Relaxed surfaces of TlBiSe2 (Fd-3m)

Miller indices refer to the conventional cell with roughly a = 12.4 Å. A slab's termination, or an adsorbate's site, needn't be the most stable one. Unless it was free, the lattice is the bulk crystal's, which may come from another functional.

A (100) slab (8 Bi, 16 Se and 8 Tl atoms), relaxed in r2SCAN:
32
Lattice="8.7753 0 0 0 8.7753 0 0 0 24.0123" pbc="T T F"
Tl 4.425 4.388 7.204
Tl 8.738 4.388 7.204
Se 6.581 1.948 7.387
Se 6.581 6.828 7.387
Se 2.194 2.094 7.528
Se 2.194 6.681 7.528
Bi 4.502 0 7.555
Bi 8.661 0 7.555
Se 0.102 0 10.251
Se 4.285 0 10.251
Bi 2.194 2.299 10.265
Bi 2.194 6.476 10.265
Se 0.224 4.388 10.384
Se 4.164 4.388 10.384
Tl 6.581 2.274 10.467
Tl 6.581 6.501 10.467
Tl 0.08 0 13.545
Tl 4.307 0 13.545
Se 2.194 2.418 13.628
Se 2.194 6.358 13.628
Bi 0.105 4.388 13.747
Bi 4.282 4.388 13.747
Se 6.581 2.296 13.761
Se 6.581 6.479 13.761
Bi 6.581 2.079 16.458
Se 4.487 4.388 16.484
Se 8.676 4.388 16.484
Bi 6.581 6.696 16.458
Se 4.634 0 16.626
Se 8.529 0 16.626
Tl 2.194 2.157 16.808
Tl 2.194 6.618 16.808

A (210) slab (16 Bi, 32 Se and 16 Tl atoms), relaxed in r2SCAN:
64
Lattice="12.4101 0 0 -6.205 13.8749 0 0 0 26.9474" pbc="T T F"
Se 6.152 5.418 7.687
Bi 8.812 5.615 7.688
Tl 0.119 8.322 8.649
Tl 9.151 1.354 8.683
Se -3.178 8.07 8.78
Se 3.257 8.447 8.838
Se 6.19 1.479 8.928
Bi 5.992 8.334 8.976
Se 9.292 4.264 9.937
Se 6.058 11.005 9.907
Tl -3.137 11.249 9.897
Tl 0.14 4.209 9.988
Bi 6.032 3.961 10.141
Bi 3.172 11.025 10.114
Se 3.315 3.993 10.235
Se 0.1 11.007 10.167
Tl 12.334 0.151 11.155
Bi 6.135 0.055 11.333
Se 6.349 7.05 11.326
Se 3.219 0.068 11.412
Se -0.11 6.951 11.428
Se 2.954 13.807 11.377
Tl 3.136 6.869 11.523
Bi -2.954 7.008 11.451
Se 3.113 10.019 12.607
Bi 3.133 2.601 12.714
Se -2.835 9.57 12.652
Bi 0.098 9.823 12.69
Tl 9.305 2.726 12.843
Se 0.148 2.964 12.818
Tl 6.32 9.855 12.819
Se 6.067 2.418 12.898
Se 6.067 12.845 14.05
Tl 6.32 5.407 14.129
Se 0.148 12.299 14.129
Tl -3.106 12.537 14.104
Bi 3.133 12.662 14.233
Se 3.113 5.244 14.34
Bi 0.098 5.439 14.257
Se 9.575 5.693 14.296
Tl 3.136 8.393 15.425
Se 9.424 1.319 15.535
Bi -2.954 8.254 15.496
Se -0.11 8.311 15.519
Bi -0.07 1.332 15.615
Se 2.954 1.456 15.57
Se 6.349 8.212 15.621
Tl 6.129 1.236 15.793
Se 3.315 11.269 16.713
Bi 3.172 4.237 16.833
Se 0.1 4.256 16.78
Bi 6.032 11.301 16.806
Se 6.058 4.257 17.041
Se -3.118 10.999 17.011
Tl 0.14 11.053 16.96
Tl 9.273 4.014 17.051
Bi 5.992 6.929 17.971
Se 6.19 13.784 18.02
Se 3.257 6.816 18.109
Se -3.178 7.192 18.167
Tl 2.946 0.034 18.264
Tl 0.119 6.94 18.299
Bi -3.598 9.647 19.259
Se 6.152 9.844 19.261
